Relaxed crystal structures

Be3P2 (P-4m2), relaxed in r2SCAN:
{"group": "P-4m2", "cell": {"a": 3.563, "c": 5.171}, "sites": [["Be", "1a", 0, 0, 0], ["Be", "1b", 0.5, 0.5, 0], ["Be", "1c", 0.5, 0.5, 0.5], ["P", "2g", 0, 0.5, 0.249]]}

KB4P5 (P2221), relaxed in r2SCAN:
{"group": "P222_1", "cell": {"a": 4.524, "b": 13.923, "c": 4.523}, "sites": [["K", "2b", 0.7323, 0.5, 0], ["P", "2a", 0.2463, 0, 0], ["B", "2c", 0, 0.0843, 0.25], ["B", "2d", 0.5, 0.9215, 0.25], ["P", "4e", 0.2606, 0.1628, 0.5089], ["B", "2d", 0.5, 0.2454, 0.25], ["B", "2c", 0, 0.7554, 0.25], ["P", "4e", 0.1876, 0.325, 0.0609]]}

KB9As2P8 (C222), relaxed in r2SCAN:
{"group": "C222", "cell": {"a": 4.562, "b": 51.12, "c": 4.562}, "sites": [["K", "4k", 0.25, 0.25, 0.7366], ["B", "2a", 0, 0, 0], ["B", "2c", 0.5, 0, 0.5], ["P", "8l", 0.2501, 0.0221, 0.2499], ["B", "4g", 0, 0.5443, 0], ["B", "4h", 0, 0.0442, 0.5], ["P", "8l", 0.2494, 0.0664, 0.7494], ["B", "4g", 0, 0.0885, 0], ["B", "4h", 0, 0.5885, 0.5], ["P", "8l", 0.2513, 0.1106, 0.2486], ["B", "4g", 0, 0.6333, 0], ["B", "4h", 0, 0.1321, 0.5], ["P", "8l", 0.2425, 0.1549, 0.7423], ["B", "4g", 0, 0.1767, 0], ["B", "4h", 0, 0.6768, 0.5], ["As", "8l", 0.2966, 0.2011, 0.2026]]}

BaB3P5 (P-421m), relaxed in PBEsol:
{"group": "P-42_1m", "cell": {"a": 4.534, "c": 14.167}, "sites": [["B", "2c", 0, 0.5, -0.0011], ["P", "4e", 0.2479, 0.7479, 0.0796], ["B", "4d", 0, 0, 0.1597], ["P", "4e", 0.263, 0.763, 0.7616], ["P", "2c", 0, 0.5, 0.657], ["Ba", "2c", 0, 0.5, 0.4155]]}

NaB9As2P8 (C222), relaxed in r2SCAN:
{"group": "C222", "cell": {"a": 4.548, "b": 50.085, "c": 4.546}, "sites": [["Na", "4k", 0.25, 0.25, 0.7348], ["B", "2a", 0, 0, 0], ["B", "2c", 0.5, 0, 0.5], ["P", "8l", 0.2501, 0.0226, 0.25], ["B", "4g", 0, 0.5453, 0], ["B", "4h", 0, 0.0452, 0.5], ["P", "8l", 0.2495, 0.0678, 0.7495], ["B", "4g", 0, 0.0904, 0], ["B", "4h", 0, 0.5904, 0.5], ["P", "8l", 0.2513, 0.113, 0.2487], ["B", "4g", 0, 0.6362, 0], ["B", "4h", 0, 0.135, 0.5], ["P", "8l", 0.2428, 0.1583, 0.7428], ["B", "4g", 0, 0.1806, 0], ["B", "4h", 0, 0.6806, 0.5], ["As", "8l", 0.2935, 0.2056, 0.2065]]}

NaB9As2P8 (C222), relaxed in PBEsol:
{"group": "C222", "cell": {"a": 4.532, "b": 49.952, "c": 4.531}, "sites": [["Na", "4k", 0.25, 0.25, 0.7347], ["B", "2a", 0, 0, 0], ["B", "2c", 0.5, 0, 0.5], ["P", "8l", 0.2501, 0.0226, 0.2499], ["B", "4g", 0, 0.5452, 0], ["B", "4h", 0, 0.0451, 0.5], ["P", "8l", 0.2494, 0.0678, 0.7494], ["B", "4g", 0, 0.0904, 0], ["B", "4h", 0, 0.5904, 0.5], ["P", "8l", 0.2515, 0.113, 0.2485], ["B", "4g", 0, 0.6361, 0], ["B", "4h", 0, 0.1349, 0.5], ["P", "8l", 0.243, 0.1581, 0.743], ["B", "4g", 0, 0.1805, 0], ["B", "4h", 0, 0.6804, 0.5], ["As", "8l", 0.2928, 0.2055, 0.2072]]}

LiB7As2P6 (P-42m), relaxed in PBEsol:
{"group": "P-42m", "cell": {"a": 4.535, "c": 20.113}, "sites": [["Li", "2f", 0.5, 0, 0.5], ["B", "1a", 0, 0, 0], ["B", "1d", 0.5, 0.5, 0], ["P", "4n", 0.2505, 0.2505, 0.0561], ["B", "4m", 0, 0.5, 0.1122], ["P", "4n", 0.2483, 0.2483, 0.8317], ["B", "2g", 0, 0, 0.226], ["B", "2h", 0.5, 0.5, 0.2225], ["P", "4n", 0.2578, 0.2578, 0.2804], ["B", "4m", 0, 0.5, 0.3357], ["As", "4n", 0.1983, 0.1983, 0.6025]]}

CdB14As4P12 (P-42m), relaxed in PBEsol:
{"group": "P-42m", "cell": {"a": 4.524, "c": 19.842}, "sites": [["Cd", "1b", 0.5, 0.5, 0.5], ["B", "1a", 0, 0, 0], ["B", "1d", 0.5, 0.5, 0], ["P", "4n", 0.2505, 0.2505, 0.0569], ["B", "4m", 0, 0.5, 0.1138], ["P", "4n", 0.2485, 0.2485, 0.8292], ["B", "2g", 0, 0, 0.2292], ["B", "2h", 0.5, 0.5, 0.226], ["P", "4n", 0.2575, 0.2575, 0.2846], ["B", "4m", 0, 0.5, 0.3409], ["As", "4n", 0.2037, 0.2037, 0.5968]]}

HgB18As4P16 (P-42m), relaxed in r2SCAN:
{"group": "P-42m", "cell": {"a": 4.539, "c": 24.474}, "sites": [["Hg", "1b", 0.5, 0.5, 0.5], ["B", "2e", 0.5, 0, 0], ["P", "4n", 0.25, 0.25, 0.0463], ["B", "2g", 0, 0, 0.0927], ["B", "2h", 0.5, 0.5, 0.0925], ["P", "4n", 0.2505, 0.2505, 0.8611], ["B", "4m", 0, 0.5, 0.1852], ["P", "4n", 0.2487, 0.2487, 0.2315], ["B", "2g", 0, 0, 0.2789], ["B", "2h", 0.5, 0.5, 0.2765], ["P", "4n", 0.2574, 0.2574, 0.676], ["B", "4m", 0, 0.5, 0.3698], ["As", "4n", 0.2037, 0.2037, 0.4204]]}

NaWSiBP4 (R3m), relaxed in r2SCAN:
{"group": "R3m", "cell": {"a": 3.364, "c": 40.24}, "sites": [["Na", "3a", 0, 0, 0.5126], ["W", "3a", 0, 0, 0.0006], ["B", "3a", 0, 0, 0.5812], ["Si", "3a", 0, 0, 0.7575], ["P", "3a", 0, 0, 0.7028], ["P", "3a", 0, 0, 0.6301], ["P", "3a", 0, 0, 0.1179], ["P", "3a", 0, 0, 0.8981]]}

NaTaSi2P4 (R3m), relaxed in r2SCAN:
{"group": "R3m", "cell": {"a": 3.549, "c": 41.136}, "sites": [["Na", "3a", 0, 0, 0.5], ["Ta", "3a", 0, 0, 0.0005], ["Si", "3a", 0, 0, 0.5789], ["Si", "3a", 0, 0, 0.7555], ["P", "3a", 0, 0, 0.7021], ["P", "3a", 0, 0, 0.6323], ["P", "3a", 0, 0, 0.114], ["P", "3a", 0, 0, 0.8868]]}

NaW2Si5P7 (P2/m), relaxed in r2SCAN:
{"group": "P2/m", "cell": {"a": 6.004, "b": 3.477, "c": 27.871, "beta": 89.62}, "sites": [["Na", "1a", 0, 0, 0], ["Na", "1c", 0, 0, 0.5], ["W", "2m", 0.3452, 0, 0.2528], ["W", "2n", 0.8312, 0.5, 0.2516], ["P", "2m", 0.6707, 0, 0.1999], ["Si", "2n", 0.175, 0.5, 0.2004], ["P", "2m", 0.6734, 0, 0.303], ["P", "2n", 0.1675, 0.5, 0.3], ["Si", "2m", 0.6712, 0, 0.1186], ["Si", "2n", 0.1809, 0.5, 0.1183], ["Si", "2m", 0.6662, 0, 0.3826], ["Si", "2n", 0.168, 0.5, 0.3798], ["P", "2m", 0.3436, 0, 0.0795], ["P", "2n", 0.8439, 0.5, 0.0825], ["P", "2m", 0.3289, 0, 0.4182], ["P", "2n", 0.8359, 0.5, 0.4188]]}

NaTaWSi4As2P6 (Pmma), relaxed in r2SCAN:
{"group": "Pmma", "cell": {"a": 27.744, "b": 3.54, "c": 6.12}, "sites": [["Na", "2a", 0, 0, 0], ["W", "2e", 0.25, 0, 0.3835], ["Ta", "2f", 0.25, 0.5, 0.8749], ["P", "4i", 0.1984, 0, 0.7072], ["P", "4j", 0.2003, 0.5, 0.2176], ["Si", "4i", 0.1185, 0, 0.7104], ["Si", "4j", 0.1203, 0.5, 0.2137], ["As", "4i", 0.077, 0, 0.3746], ["P", "4j", 0.0841, 0.5, 0.8825]]}
